Relaxed structures from a DFT study of these cases:
- a Ga vacancy near the interface of amorphous Al2O3 on amorphous InGa3Zn2O8
- a Ga vacancy with added 2 H near the interface of amorphous Al2O3 on amorphous InGa3Zn2O8

They can include metastable forms and reference structures, such as a clean host or a free molecule. Learned potentials proposed many of the starting structures, and made any amorphous part.

A periodic cell (Al52Ga29H2In10O158Zn20, net moment 1 μB), relaxed in r2SCAN:
271
Lattice="11 0 0 0 11 0 0 0 25.3497" pbc="T T T"
Ga 8.378 3.856 0.208
O 7.874 9.347 0.248
O 0.305 9.88 0.282
In 2.536 3.888 0.43
Zn 7.569 0.309 0.688
Zn 3.621 0.652 0.687
O 5.638 7.181 0.787
Ga 9.606 9.058 0.927
Ga 5.561 5.217 0.978
Ga 3.442 7.324 1.042
O 8.955 5.419 1.137
O 5.805 3.171 1.222
O 3.703 5.45 1.179
In 10.983 6.155 1.222
O 1.519 7.695 1.207
O 9.029 2.766 1.571
O 0.405 0.972 1.743
O 3.028 2.282 1.686
Zn 10.976 2.859 1.678
O 3.328 10.074 1.744
Zn 1.477 9.669 1.893
O 9.017 10.518 2.135
O 6.302 0.329 2.171
O 0.81 4.466 2.335
O 9.892 7.752 2.332
Ga 6.047 2.065 2.631
Zn 8.316 6.367 2.737
O 6.025 5.482 2.826
O 3.935 7.795 2.833
Ga 10.339 0.343 3.121
Zn 8.743 3.586 3.242
O 7.29 7.949 3.172
Ga 5.635 7.261 3.35
In 7.321 9.981 3.447
Ga 2.846 1.998 3.465
Ga 3.869 9.835 3.478
O 0.411 9.795 3.593
O 7.306 2.399 3.95
O 4.678 2.507 3.911
Zn 4.808 4.54 3.935
O 1.049 6.729 3.931
Ga 10.754 8.03 3.956
O 2.872 0.33 4.129
Ga 1.328 4.826 4.082
O 10.03 1.806 4.236
O 8.832 5.175 4.226
O 5.461 9.781 4.397
Zn 2.874 7.142 4.494
O 1.766 2.943 4.568
O 3.167 5.181 4.765
O 8.645 10.644 4.952
O 3.03 8.952 5.117
Zn 1.618 10.331 5.135
Ga 8.344 1.48 5.215
O 5.149 7.223 5.204
Ga 5.529 2.443 5.617
O 5.995 4.249 5.628
O 10.047 7.939 5.625
Zn 10.84 2.839 5.742
O 0.588 4.691 5.834
Ga 4.754 8.93 6.024
In 7.986 4.935 6.12
O 6.741 1.231 6.281
O 8.875 2.841 6.448
Zn 4.947 5.796 6.438
In 2.462 3.908 6.599
Zn 10.843 6.32 6.618
In 9.097 9.489 6.678
O 0.509 10.287 6.656
O 4.071 2.511 6.781
O 4.657 10.541 7.038
O 7.047 9.117 7.147
O 6.652 6.298 7.301
O 0.949 2.416 7.387
O 1.464 7.073 7.401
O 9.336 5.601 7.492
Ga 6.446 10.822 7.602
Ga 0.885 8.736 7.714
Zn 1.495 0.56 7.76
O 3.773 5.14 7.824
O 4.293 8.118 7.818
O 8.614 0.167 8.114
In 7.952 2.317 8.334
O 10.149 8.796 8.439
Ga 4.435 1.946 8.484
O 6.974 4.248 8.694
Ga 3.908 9.863 8.669
O 6.133 1.307 8.807
Zn 2.992 6.826 8.76
In 6.255 7.855 8.812
O 2.049 9.6 8.801
O 3.146 0.766 8.919
Ga 0.225 2.723 9.114
Ga 5.242 4.813 9.153
Zn 8.797 5.211 9.272
O 9.491 3.214 9.488
O 0.14 0.852 9.605
O 5.621 9.828 9.557
O 1.522 3.882 9.675
O 4.428 3.256 9.803
Ga 9.49 10.934 9.79
O 5.087 6.432 9.923
Ga 9.652 7.88 9.948
O 7.904 7.284 9.959
Zn 1.817 10.988 10.327
O 10.147 6.196 10.448
O 1.995 7.056 10.491
O 8.174 0.975 10.637
Zn 6.282 0.329 10.662
Ga 2.877 3.208 10.809
O 9.866 9.483 10.98
In 0.929 5.371 11.194
O 3.019 9.795 11.262
H 5.712 6.994 11.409
O 2.267 1.611 11.47
In 9.083 2.571 11.679
Zn 8.018 6.372 11.782
Ga 2.264 8.259 11.845
O 10.957 3.467 11.962
O 2.914 4.561 11.997
O 5.195 1.107 12.061
O 8.19 4.498 12.089
O 6.052 7.042 12.346
Zn 3.582 0.181 12.505
H 4.396 7.382 12.647
Ga 0.981 1.537 12.83
O 10.196 1.046 12.864
Ga 9.938 9.159 12.855
O 8.54 7.906 12.961
O 0.695 8.33 12.99
O 3.538 7.581 13.084
Zn 4.249 4.736 13.255
O 0.509 5.651 13.282
Ga 6.045 2.014 13.379
O 1.895 0.042 13.503
Ga 6.801 8.346 13.538
O 7.902 2.204 13.573
O 5.911 3.844 13.555
Al 0.027 4.035 13.673
O 6.565 10.124 13.727
Al 7.801 4.124 13.784
O 1.217 2.814 14.09
Al 0.69 7.051 14.265
O 9.744 10.018 14.472
Ga 9.447 0.936 14.637
O 9.511 4 14.572
O 7.52 5.659 14.728
Al 3.741 7.548 14.949
O 4.229 5.734 14.969
O 5.809 7.654 15.039
O 5.471 1.444 15.082
O 3.382 9.361 15.12
Al 2.003 10.497 15.147
O 2.094 6.783 15.236
Al 6.448 10.934 15.265
O 10.355 7.293 15.351
O 3.21 3.449 15.582
Al 5.906 5.805 15.577
Al 8.785 6.513 15.726
Al 1.519 2.548 15.85
Al 2.56 5.111 15.84
O 8.046 0.415 15.883
O 10.529 1.886 15.931
Al 9.998 8.997 15.983
O 2.317 0.963 16.054
Al 4.739 2.77 16.136
O 0.813 4.29 16.123
O 8.299 8.244 16.071
O 0.718 9.662 16.065
Al 9.881 3.584 16.383
O 5.859 4.15 16.42
O 5.773 9.851 16.468
Al 6.633 8.259 16.7
Al 4.11 9.439 16.746
O 9.02 5.192 16.906
O 4.075 7.695 16.948
O 8.146 2.882 16.957
O 6.724 6.409 17.135
Al 7.363 4.418 17.346
Al 8.043 1.226 17.472
O 2.689 5.347 17.588
O 4.398 1.978 17.651
O 2.968 10.232 17.701
O 1.613 2.545 17.817
Al 1.217 9.647 17.793
Al 2.768 1.064 17.928
Al 2.943 7.002 18.136
O 10.257 9.125 18.098
O 10.365 3.477 18.225
Al 1.242 4.368 18.209
O 1.484 7.979 18.239
O 6.616 0.625 18.322
O 6.911 8.57 18.432
O 9.43 0.819 18.495
O 0.959 0.212 18.614
Al 10.998 1.821 18.556
O 0.189 5.757 18.566
Al 9.542 5.071 18.947
Al 7.321 6.86 18.9
Al 10.828 7.451 18.949
O 7.574 4.808 19.062
O 9.065 6.886 19.069
Al 5.229 1.586 19.199
Al 6.47 10.09 19.378
Al 9.543 10.253 19.352
O 3.499 0.971 19.676
O 4.825 9.372 19.67
O 3.556 6.832 19.762
O 1.958 4.269 20.014
O 6.053 2.939 20.123
O 6.051 6.472 20.084
O 8.046 10.056 20.231
O 0.543 1.899 20.279
Al 1.063 0.157 20.496
Al 6.233 4.729 20.515
O 5.819 0.489 20.621
O 2.201 9.756 20.602
O 9.857 4.723 20.673
O 0.266 7.513 20.672
Al 4.994 7.848 20.653
Al 3.874 10.503 20.675
Al 3.018 5.502 20.773
O 10.52 10.323 20.791
Al 1.408 3.063 21.206
O 4.45 4.626 21.379
Al 6.655 1.849 21.473
Al 0.13 5.834 21.523
Al 1.822 8.15 21.53
O 6.328 8.578 21.661
O 1.89 6.253 21.902
O 3.68 8.188 21.904
Al 7.699 9.559 21.902
O 8.337 2.344 21.968
O 7.27 4.887 22.031
Al 8.959 4.217 22.141
O 2.773 2.459 22.241
O 1.102 0.387 22.298
O 0.514 3.995 22.376
O 4.017 10.938 22.486
Al 10.719 10.162 22.605
Al 4.212 3.412 22.657
O 9.188 9.045 22.735
O 5.709 2.479 22.841
O 9.875 6.03 22.775
O 7.204 0.084 22.871
Al 2.58 0.834 23.044
O 0.912 8.811 23.045
Al 8.534 1.349 23.453
Al 6.657 5.757 23.459
O 5.084 6.379 23.491
Al 4.294 7.902 23.502
Al 5.473 10.79 23.533
Al 9.327 7.462 23.558
O 10.033 0.466 23.89
O 9.343 3.752 23.928
Al 0.111 3.96 24.052
O 7.661 7.096 24.065
O 5.456 9.136 24.181
O 4.109 3.487 24.425
O 2.184 0.55 24.705
O 2.974 8.004 24.669
Al 5.765 2.601 24.766
O 6.7 4.558 24.834
Al 1.149 8.371 24.787
O 5.191 0.865 24.904
O 7.594 1.919 24.86
O 0.991 5.156 24.991
O 10.351 7.688 24.998
O 0.589 2.591 25.073
Al 6.654 8.18 25.087
Al 0.47 0.741 25.222

A periodic cell (Al52Ga29H2In10O158Zn20, net moment 1 μB), relaxed in r2SCAN:
271
Lattice="11 0 0 0 11 0 0 0 25.3497" pbc="T T T"
Ga 8.385 3.857 0.224
O 7.901 9.354 0.246
O 0.328 9.889 0.308
In 2.545 3.878 0.443
Zn 7.621 0.321 0.693
Zn 3.646 0.612 0.691
O 5.635 7.183 0.762
Ga 9.628 9.057 0.931
Ga 5.568 5.218 0.968
Ga 3.475 7.326 1.042
O 8.983 5.415 1.132
O 5.828 3.158 1.221
O 3.712 5.444 1.181
In 0.004 6.163 1.215
O 1.545 7.696 1.208
O 9.005 2.753 1.598
O 3.034 2.25 1.669
Zn 10.949 2.861 1.692
O 0.415 0.982 1.781
O 3.354 10.05 1.771
Zn 1.5 9.646 1.926
O 6.311 0.298 2.136
O 9.039 10.516 2.145
O 0.817 4.46 2.315
O 9.895 7.744 2.318
Ga 6.031 2.023 2.614
Zn 8.329 6.318 2.748
O 6.022 5.457 2.816
O 3.959 7.765 2.847
O 7.301 7.917 3.136
Ga 10.355 0.329 3.156
Zn 8.701 3.502 3.3
Ga 2.82 1.946 3.442
Ga 5.654 7.227 3.379
In 7.329 9.951 3.414
Ga 3.894 9.801 3.517
O 0.42 9.776 3.612
O 4.65 2.466 3.867
Zn 4.768 4.488 3.868
O 1.014 6.718 3.921
O 7.249 2.316 3.992
Ga 10.723 8.028 3.958
O 2.867 0.291 4.14
Ga 1.298 4.815 4.066
O 9.967 1.773 4.274
O 8.745 5.112 4.253
O 5.498 9.759 4.405
O 1.753 2.926 4.531
Zn 2.833 7.145 4.46
O 3.151 5.187 4.716
O 8.615 10.574 4.973
O 3.103 8.903 5.144
O 5.264 7.181 5.236
Zn 1.667 10.253 5.177
Ga 8.283 1.393 5.274
Ga 5.507 2.36 5.571
O 5.901 4.195 5.606
O 9.96 7.879 5.591
Zn 10.712 2.846 5.774
O 0.512 4.649 5.793
In 7.823 4.887 6.129
Ga 4.902 8.876 6.076
O 6.678 1.149 6.317
Zn 4.762 5.762 6.348
O 8.789 2.785 6.495
In 2.395 3.789 6.519
Zn 10.729 6.254 6.596
O 0.475 10.226 6.627
O 4.013 2.402 6.69
In 8.899 9.328 6.665
O 6.838 9.001 7.085
O 4.578 10.484 7.075
O 0.878 2.386 7.383
O 9.14 5.661 7.44
O 1.333 7.012 7.399
O 6.282 5.968 7.64
Zn 1.388 0.502 7.743
O 3.6 5.055 7.707
Ga 0.768 8.681 7.706
Ga 6.371 10.719 7.693
O 4.198 8.035 7.887
O 8.466 0.04 8.148
Ga 4.351 1.823 8.385
In 7.901 2.22 8.397
O 10.015 8.741 8.395
Ga 3.784 9.79 8.67
O 6.045 1.252 8.826
O 6.942 4.111 8.83
Zn 2.849 6.702 8.751
O 1.925 9.52 8.82
O 3.026 0.708 8.885
Ga 5.161 4.766 8.968
Ga 0.181 2.692 9.109
In 5.958 7.697 9.098
Zn 8.659 5.203 9.243
O 9.467 3.212 9.482
O 5.56 9.796 9.545
O 0.064 0.816 9.592
O 4.324 3.192 9.635
O 1.44 3.875 9.732
Ga 9.403 10.915 9.809
O 7.768 7.192 9.932
Ga 9.488 7.865 9.918
O 4.72 6.18 10.006
O 10.037 6.187 10.316
Zn 1.733 10.928 10.32
O 1.917 6.948 10.51
O 8.12 1.044 10.608
Zn 6.218 0.32 10.656
Ga 2.852 3.153 10.707
O 9.723 9.451 10.957
In 0.705 5.379 11.167
O 2.988 9.757 11.193
O 2.247 1.603 11.438
H 3.715 5.26 11.413
In 9.078 2.641 11.677
Zn 7.689 6.402 11.802
Ga 2.351 8.159 11.835
O 3.24 4.545 11.916
O 10.899 3.574 12.043
O 5.185 1.069 12.099
O 8.084 4.541 12.1
O 6.079 7.551 12.187
H 5.11 7.383 12.334
Zn 3.585 0.09 12.465
O 10.205 1.063 12.796
Ga 0.989 1.472 12.817
Ga 9.924 9.104 12.834
O 0.67 8.333 12.926
O 3.573 7.524 13.002
O 8.528 7.876 13.008
O 0.699 5.65 13.28
Ga 6.109 1.9 13.423
O 1.92 0.003 13.494
O 7.964 2.183 13.604
O 5.921 3.731 13.629
Zn 4.123 4.381 13.635
Ga 6.835 8.484 13.601
Al 0.13 4.083 13.811
Al 7.78 4.135 13.805
O 6.65 10.265 13.824
O 1.34 2.787 13.989
Al 0.753 7.096 14.223
O 9.743 10.048 14.421
Ga 9.426 0.964 14.581
O 9.507 4.078 14.557
O 7.481 5.667 14.75
Al 3.748 7.578 14.755
O 4.231 5.787 15.007
O 5.833 7.711 15.068
O 3.426 9.366 15.119
O 5.521 1.464 15.166
Al 2.049 10.504 15.155
O 2.111 6.876 15.276
O 10.377 7.322 15.279
Al 6.495 10.978 15.395
O 3.289 3.519 15.465
Al 5.892 5.888 15.633
Al 8.812 6.536 15.658
O 10.559 1.954 15.848
Al 1.523 2.567 15.777
O 0.823 4.333 15.831
Al 2.54 5.196 15.835
O 8.117 0.44 15.945
Al 10.013 9.025 15.912
O 2.344 1.008 16.023
O 8.329 8.263 16.072
O 0.723 9.699 16.055
Al 4.792 2.817 16.154
Al 9.876 3.631 16.35
O 5.861 4.215 16.471
O 5.794 9.868 16.54
Al 6.662 8.282 16.736
Al 4.131 9.396 16.754
O 9.058 5.252 16.893
O 8.171 2.943 16.953
O 4.159 7.689 17.047
O 6.759 6.445 17.175
Al 7.392 4.495 17.345
Al 8.083 1.293 17.501
O 2.659 5.346 17.587
O 4.394 2.043 17.659
O 2.978 10.256 17.651
O 1.64 2.624 17.752
Al 1.225 9.67 17.785
Al 2.783 1.089 17.898
Al 2.97 7.012 18.148
O 10.308 9.166 18.143
O 10.423 3.528 18.182
O 1.516 8.004 18.242
O 6.64 0.687 18.325
Al 1.3 4.384 18.347
O 9.474 0.879 18.508
Al 0.037 1.864 18.535
O 6.977 8.608 18.463
O 1.009 0.27 18.584
O 0.234 5.782 18.596
Al 7.366 6.899 18.927
Al 9.574 5.11 18.95
Al 10.866 7.49 18.965
O 7.624 4.838 19.071
O 9.11 6.916 19.095
Al 5.239 1.63 19.198
Al 6.494 10.129 19.38
Al 9.57 10.3 19.359
O 3.511 0.996 19.659
O 4.848 9.399 19.664
O 3.571 6.832 19.781
O 6.08 2.969 20.127
O 2.006 4.279 20.069
O 6.081 6.495 20.092
O 8.071 10.131 20.24
O 0.591 1.945 20.25
Al 1.104 0.196 20.481
Al 6.269 4.753 20.523
O 5.823 0.521 20.617
Al 5.021 7.875 20.648
O 2.229 9.787 20.599
O 9.901 4.734 20.671
O 0.304 7.539 20.69
Al 3.904 10.536 20.666
Al 3.057 5.53 20.828
O 10.558 10.368 20.788
Al 1.434 3.064 21.25
O 4.486 4.642 21.401
Al 6.681 1.869 21.474
Al 0.154 5.862 21.536
Al 1.852 8.183 21.539
O 6.36 8.614 21.643
O 1.908 6.271 21.937
O 3.706 8.203 21.905
Al 7.73 9.59 21.899
O 8.367 2.361 21.966
O 7.306 4.903 22.036
Al 8.998 4.236 22.146
O 1.129 0.442 22.283
O 2.808 2.476 22.265
O 0.518 3.992 22.397
O 4.039 10.95 22.482
Al 10.752 10.199 22.601
Al 4.247 3.43 22.675
O 9.22 9.066 22.722
O 5.739 2.493 22.848
O 9.885 6.045 22.772
O 7.226 0.106 22.867
Al 2.608 0.843 23.056
O 0.95 8.859 23.052
Al 8.561 1.369 23.454
Al 6.685 5.767 23.463
O 5.111 6.39 23.471
Al 4.317 7.91 23.505
Al 5.497 10.798 23.526
Al 9.346 7.484 23.554
O 10.059 0.478 23.894
O 9.355 3.758 23.941
Al 0.122 3.954 24.074
O 7.684 7.112 24.067
O 5.482 9.146 24.174
O 4.134 3.5 24.44
O 2.197 0.542 24.711
O 2.997 8.014 24.67
Al 5.781 2.597 24.773
O 6.717 4.57 24.842
Al 1.177 8.392 24.792
O 5.195 0.869 24.893
O 7.614 1.923 24.861
O 1.012 5.153 24.991
O 10.382 7.702 24.986
O 0.593 2.586 25.097
Al 6.672 8.191 25.092
Al 0.492 0.741 25.253

A periodic cell (Al52Ga29H2In10O158Zn20, net moment 1 μB), relaxed in r2SCAN:
271
Lattice="11 0 0 0 11 0 0 0 25.3497" pbc="T T T"
Ga 8.363 3.887 0.236
O 7.863 9.366 0.229
O 0.285 9.906 0.286
In 2.519 3.894 0.427
Zn 7.562 0.323 0.706
Zn 3.62 0.665 0.685
O 5.627 7.186 0.768
Ga 9.585 9.082 0.919
Ga 5.541 5.226 0.964
Ga 3.426 7.331 1.011
O 5.793 3.182 1.212
O 8.943 5.447 1.164
O 3.682 5.461 1.163
In 10.974 6.184 1.244
O 1.508 7.723 1.2
O 8.972 2.802 1.622
O 2.995 2.283 1.671
Zn 10.917 2.867 1.699
O 3.292 10.092 1.727
O 0.363 0.986 1.771
Zn 1.439 9.702 1.903
O 8.975 10.543 2.132
O 6.26 0.332 2.165
O 0.774 4.462 2.326
O 9.851 7.781 2.316
Ga 6.013 2.071 2.617
O 5.986 5.482 2.815
Zn 8.293 6.377 2.774
O 3.908 7.804 2.791
Ga 10.277 0.367 3.15
O 7.251 7.965 3.147
Zn 8.669 3.629 3.294
Ga 5.602 7.264 3.326
Ga 2.793 1.994 3.447
Ga 3.83 9.844 3.454
In 7.269 9.99 3.452
O 0.361 9.816 3.593
O 4.622 2.509 3.865
Zn 4.748 4.542 3.905
O 0.948 6.71 3.878
Ga 10.698 8.056 3.944
O 7.242 2.41 3.961
O 2.831 0.328 4.123
Ga 1.25 4.806 4.077
O 9.969 1.836 4.272
O 8.701 5.202 4.312
Zn 2.788 7.128 4.361
O 5.402 9.77 4.392
O 1.724 2.936 4.562
O 3.092 5.189 4.708
O 8.629 10.655 4.923
O 2.94 8.914 5.053
Zn 1.577 10.332 5.127
Ga 8.275 1.484 5.229
O 5.116 7.213 5.162
Ga 5.469 2.406 5.562
O 5.872 4.223 5.624
O 9.975 7.953 5.596
Zn 10.696 2.873 5.818
O 0.494 4.675 5.822
Ga 4.626 8.861 5.976
O 6.632 1.12 6.17
In 7.781 4.962 6.208
Zn 4.775 5.829 6.392
O 8.743 2.836 6.5
In 2.413 3.849 6.533
Zn 10.692 6.3 6.564
O 4.005 2.421 6.716
In 9.056 9.512 6.66
O 0.482 10.265 6.658
O 4.511 10.433 7.013
O 7.012 9.1 7.131
O 0.92 2.404 7.39
O 1.326 7.032 7.358
O 9.152 5.717 7.503
Ga 6.296 10.768 7.479
O 6.291 5.973 7.624
Zn 1.457 0.53 7.746
Ga 0.805 8.703 7.709
O 3.636 5.079 7.776
O 4.173 8.02 7.818
O 8.697 0.172 8.087
Ga 4.384 1.884 8.422
O 10.06 8.729 8.389
In 7.972 2.202 8.452
O 6.069 1.191 8.72
Zn 2.802 6.691 8.66
In 6.16 7.798 8.716
Ga 3.819 9.758 8.691
O 3.085 0.714 8.889
Ga 5.409 4.779 8.923
O 1.962 9.507 8.851
Ga 0.287 2.682 9.137
O 7.077 3.969 9.087
Zn 8.729 5.088 9.259
O 9.591 3.195 9.505
O 5.534 9.744 9.528
O 0.174 0.823 9.641
O 4.419 3.255 9.656
O 1.517 3.895 9.754
Ga 9.487 10.956 9.783
Ga 9.441 7.893 9.881
O 4.955 6.262 9.98
O 7.693 7.353 10.033
Zn 1.831 10.955 10.341
O 9.956 6.219 10.411
O 2.058 6.837 10.509
Zn 6.245 0.271 10.573
O 8.146 1.044 10.566
Ga 2.936 3.182 10.722
H 5.274 6.432 10.889
O 9.69 9.483 10.906
In 0.678 5.37 11.164
O 3.058 9.733 11.211
O 2.338 1.62 11.468
H 3.41 5.363 11.625
In 9.116 2.617 11.665
Zn 7.911 6.353 11.786
Ga 2.266 8.194 11.771
O 10.927 3.562 12.045
O 3.233 4.491 12.024
O 5.247 1.028 12.057
O 8.141 4.496 12.112
O 6.051 7.239 12.269
Zn 3.643 0.08 12.495
O 0.56 8.307 12.728
O 10.247 1.055 12.778
Ga 1.036 1.452 12.816
Ga 9.887 9.107 12.751
O 8.481 7.887 12.947
O 0.799 5.604 13.263
O 2.904 7.478 13.31
Ga 6.136 1.879 13.393
O 1.963 10.973 13.504
O 7.995 2.156 13.603
O 5.947 3.705 13.606
Ga 6.796 8.406 13.586
Zn 4.133 4.316 13.722
Al 0.171 4.073 13.81
Al 7.804 4.102 13.808
O 6.607 10.187 13.796
O 1.351 2.752 14.01
Al 1.038 7.124 14.071
O 9.739 10.04 14.341
Ga 9.434 0.954 14.561
O 9.541 4.097 14.556
O 7.513 5.639 14.737
O 4.232 5.785 15.016
O 10.469 7.298 15.036
Al 3.636 7.538 14.964
O 5.521 1.428 15.133
O 5.883 7.676 15.072
O 3.465 9.365 15.171
Al 2.078 10.482 15.179
Al 6.489 10.934 15.362
O 3.305 3.488 15.482
Al 8.958 6.45 15.539
O 2.033 6.801 15.511
Al 5.915 5.871 15.621
Al 10.082 8.939 15.717
O 10.558 1.923 15.84
Al 1.498 2.516 15.796
O 8.108 0.418 15.909
O 0.816 4.271 15.861
Al 2.508 5.126 15.902
O 2.344 0.981 16.043
O 8.448 8.167 16.045
O 0.721 9.664 16.05
Al 4.813 2.78 16.159
Al 9.905 3.615 16.357
O 5.887 4.184 16.443
O 5.843 9.816 16.537
Al 6.78 8.249 16.71
Al 4.173 9.383 16.816
O 8.193 2.927 16.934
O 9.097 5.245 16.872
O 4.11 7.651 16.994
O 6.754 6.422 17.18
Al 7.421 4.493 17.32
Al 8.094 1.269 17.475
O 2.687 5.261 17.647
O 4.402 2.004 17.655
O 2.972 10.226 17.668
O 1.636 2.592 17.77
Al 1.196 9.634 17.815
Al 2.776 1.058 17.92
Al 2.949 6.96 18.136
O 10.424 3.506 18.2
O 6.652 0.669 18.315
O 1.526 7.971 18.265
O 10.366 9.146 18.267
Al 1.301 4.344 18.396
O 7.026 8.592 18.445
O 9.473 0.855 18.501
O 1.016 0.257 18.598
Al 0.032 1.839 18.555
O 0.249 5.756 18.631
Al 7.38 6.872 18.921
Al 9.585 5.088 18.971
Al 10.87 7.476 18.998
O 7.636 4.81 19.057
O 9.118 6.882 19.116
Al 5.247 1.606 19.197
Al 6.51 10.109 19.364
Al 9.574 10.288 19.387
O 4.856 9.379 19.629
O 3.517 0.977 19.665
O 3.586 6.809 19.766
O 6.079 2.949 20.128
O 2.005 4.256 20.104
O 6.092 6.479 20.083
O 0.584 1.936 20.267
O 8.067 10.123 20.25
Al 1.099 0.186 20.497
Al 6.268 4.736 20.512
O 5.823 0.497 20.611
Al 5.02 7.855 20.63
O 2.223 9.778 20.604
O 9.901 4.709 20.693
O 0.296 7.521 20.722
Al 3.908 10.51 20.663
Al 3.061 5.521 20.83
O 10.542 10.391 20.822
Al 1.423 3.048 21.28
O 4.493 4.635 21.398
Al 6.672 1.849 21.479
Al 1.839 8.177 21.547
Al 0.159 5.843 21.558
O 6.348 8.605 21.633
O 1.92 6.265 21.945
O 3.703 8.205 21.884
Al 7.714 9.585 21.904
O 8.353 2.358 21.978
O 7.293 4.9 22.032
Al 8.976 4.226 22.155
O 1.128 0.44 22.297
O 2.808 2.465 22.271
O 0.525 3.997 22.423
O 4.034 10.941 22.483
Al 10.737 10.207 22.616
Al 4.241 3.425 22.671
O 9.203 9.069 22.733
O 5.729 2.484 22.849
O 9.882 6.037 22.787
O 7.207 0.107 22.869
Al 2.607 0.838 23.061
O 0.932 8.86 23.054
Al 8.54 1.372 23.468
Al 6.666 5.769 23.454
O 5.093 6.395 23.474
Al 4.298 7.914 23.491
Al 5.483 10.8 23.534
Al 9.332 7.482 23.553
O 10.044 0.495 23.894
O 9.331 3.768 23.954
Al 0.093 3.98 24.09
O 7.666 7.112 24.056
O 5.459 9.144 24.169
O 4.12 3.506 24.434
O 2.967 8.014 24.648
O 2.174 0.564 24.714
Al 5.77 2.607 24.77
O 6.699 4.577 24.835
Al 1.14 8.397 24.79
O 5.183 0.875 24.899
O 7.594 1.925 24.875
O 0.979 5.18 25.01
O 10.35 7.709 24.992
O 0.571 2.609 25.103
Al 6.652 8.187 25.081
Al 0.462 0.762 25.242
